Relaxed structures from a DFT study of the aqueous equilibrium [Ru(H2O)6]²⁺ + NH2OH ⇌ [Ru(NH2OH)(H2O)5]²⁺ + H2O; ligand, in any protonation state: hydroxylamine

They can include metastable forms and fragments. Learned potentials proposed many of the starting structures.

A dissolved species with 12 outer waters (27 H, 1 N and 13 O atoms, singlet), relaxed in B3LYP-D4 in a continuum of water:
41
pbc="F F F"
N 1.619 0.692 -0.123
O 0.563 -0.071 -0.723
H 1.194 1.175 0.679
H 2.263 -0.002 0.276
H 0.569 0.173 -1.694
O -3.441 0.484 -1.967
H -4.281 0.921 -1.76
H -2.964 0.411 -1.1
O 0.643 0.713 -3.27
H -0.211 1.187 -3.429
H 1.311 1.412 -3.1
O 0.733 -2.598 0.349
H 0.628 -1.788 -0.2
H 0.631 -3.366 -0.26
O -1.883 2.658 1.671
H -0.984 2.502 2.057
H -2.483 2.691 2.432
O -1.97 0.261 0.321
H -1.994 1.125 0.803
H -1.064 0.21 -0.064
O -1.817 1.893 -3.656
H -1.831 2.819 -3.373
H -2.436 1.427 -3.038
O -1.231 -1.762 2.117
H -1.611 -1.053 1.548
H -0.568 -2.191 1.527
O 0.406 -0.376 3.786
H -0.025 -0.321 4.653
H -0.219 -0.901 3.218
O 3.207 -1.759 1.261
H 3.896 -2.084 0.664
H 2.374 -2.175 0.935
O 2.639 2.324 -2.126
H 2.328 1.802 -1.33
H 2.4 3.243 -1.937
O 0.474 -4.779 -1.345
H -0.357 -5.261 -1.206
H 1.166 -5.44 -1.185
O 0.619 2.011 2.508
H 0.564 1.171 3.036
H 1.142 2.625 3.045

A dissolved species (13 H, 1 N, 6 O and 1 Ru atoms, charge +2, singlet), relaxed in B3LYP-D4 in a continuum of water:
21
pbc="F F F"
Ru -0.171 -0.033 0.228
N 0.444 -0.214 -1.726
O 1.772 0.291 -1.919
H 0.446 -1.189 -2.053
H -0.173 0.313 -2.358
O -0.795 0.153 2.306
O -1.759 1.223 -0.46
O -1.432 -1.756 0.098
O 1.398 -1.323 0.891
O 1.043 1.715 0.413
H 1.951 0.285 -2.878
H -1.133 1.032 2.545
H -1.505 -0.465 2.549
H -2.602 1.085 0.003
H -1.563 2.169 -0.355
H -0.941 -2.594 0.04
H -2.038 -1.764 -0.662
H 2.265 -1.133 0.494
H 1.544 -1.283 1.851
H 1.51 1.794 1.262
H 1.738 1.694 -0.27

A dissolved species (13 H, 1 N, 6 O and 1 Ru atoms, charge +2, singlet), relaxed in B3LYP-D4 in a continuum of water:
21
pbc="F F F"
Ru -0.09 0.024 -0.246
N 0.477 1.201 1.34
O 0.66 0.445 2.544
H -0.239 1.913 1.538
H 1.358 1.702 1.169
O -1.937 1.098 -0.283
O -0.995 -1.348 1.118
O 0.775 1.436 -1.605
O -0.715 -1.165 -1.959
O 1.784 -0.998 -0.189
H -0.043 -1.784 -2.288
H -0.622 -1.204 2.007
H 1.735 1.322 -1.709
H 1.852 -1.736 -0.818
H -2.171 1.465 -1.151
H -2.7 0.554 -0.022
H 0.8 1.081 3.27
H -1.504 -1.71 -1.801
H 1.996 -1.384 0.678
H -0.834 -2.284 0.913
H 0.415 1.371 -2.506

A dissolved species (13 H, 1 N, 6 O and 1 Ru atoms, charge +2, singlet), relaxed in B3LYP-D4 in a continuum of water:
21
pbc="F F F"
Ru -0.084 -0.012 -0.205
N 0.441 1.055 1.468
O 1.006 0.217 2.484
H -0.368 1.532 1.887
H 1.139 1.779 1.253
O -1.924 1.075 -0.284
O -1.08 -1.469 0.999
O 0.894 1.471 -1.396
O -0.63 -1.166 -1.969
O 1.771 -1.068 -0.12
H -1.568 -1.09 -2.212
H -0.648 -1.614 1.858
H 1.73 1.157 -1.781
H 1.731 -1.965 -0.49
H -2.147 1.419 -1.165
H -2.69 0.537 -0.02
H 1.243 0.79 3.236
H -0.142 -0.912 -2.77
H 2.088 -1.179 0.793
H -1.131 -2.348 0.586
H 0.371 1.792 -2.149

A dissolved species (13 H, 1 N, 6 O and 1 Ru atoms, charge +2, singlet), relaxed in B3LYP-D4 in a continuum of water:
21
pbc="F F F"
Ru -0.131 0.01 -0.286
N 0.396 1.07 1.394
O 0.964 0.224 2.401
H -0.41 1.545 1.822
H 1.093 1.797 1.184
O -1.957 1.121 -0.394
O -1.135 -1.434 0.928
O 0.825 1.431 -1.562
O -0.728 -1.073 -2.08
O 1.72 -1.052 -0.199
H -0.079 -1.029 -2.801
H -0.675 -1.613 1.766
H 0.555 2.355 -1.423
H 1.69 -1.931 -0.612
H -2.353 1.113 -1.282
H -2.649 0.77 0.192
H 1.199 0.791 3.159
H -0.89 -2.021 -1.943
H 2.016 -1.205 0.715
H -1.243 -2.303 0.505
H 1.794 1.434 -1.483

A dissolved species with 12 outer waters (37 H, 1 N, 18 O and 1 Ru atoms, charge +2, singlet), relaxed in B3LYP-D4 in a continuum of water:
57
pbc="F F F"
Ru 0.112 0.263 -0.173
N 0.521 0.555 1.835
O 1.279 -0.504 2.446
H -0.327 0.673 2.408
H 1.08 1.406 1.967
O -1.435 1.761 -0.099
O -1.32 -1.279 0.298
O 1.458 1.835 -0.733
O -0.316 -0.007 -2.315
O 1.685 -1.206 -0.238
H 0.505 -0.182 -2.84
H -0.987 -1.913 0.987
H 1.647 2.47 0.005
H 1.507 -1.977 -0.839
H -1.666 2.061 -1.018
H -2.257 1.361 0.293
H 1.479 -0.208 3.38
H -0.858 -0.826 -2.419
H 1.83 -1.553 0.659
H -1.5 -1.814 -0.517
H 2.325 1.475 -1.024
O 1.733 0.432 4.904
H 2.674 0.472 5.139
H 1.329 -0.108 5.602
O -1.472 -2.445 -2.11
H -0.603 -2.887 -2.226
H -2.15 -2.971 -2.597
O -3.363 -3.907 -3.462
H -4.11 -4.173 -2.903
H -3.771 -3.418 -4.195
O 1.974 -0.721 -3.595
H 2.697 -0.325 -3.053
H 2.177 -0.522 -4.521
O 3.542 0.273 -1.586
H 3.127 -0.381 -0.978
H 4.494 0.26 -1.405
O 1.232 -2.979 -2.209
H 1.773 -3.775 -2.318
H 1.564 -2.327 -2.87
O -0.952 3.609 1.848
H -1.16 3.053 1.055
H -1.448 4.433 1.731
O 1.747 3.428 1.439
H 2.241 4.259 1.382
H 0.811 3.679 1.634
O -3.321 0.392 1.243
H -2.952 0.713 2.097
H -2.748 -0.367 0.996
O -1.819 2.235 -2.724
H -1.301 2.978 -3.07
H -1.23 1.446 -2.803
O -1.923 1.495 3.375
H -1.649 2.369 3.013
H -2.164 1.65 4.3
O -0.308 -2.739 2.309
H 0.22 -3.503 2.032
H 0.344 -2.016 2.468
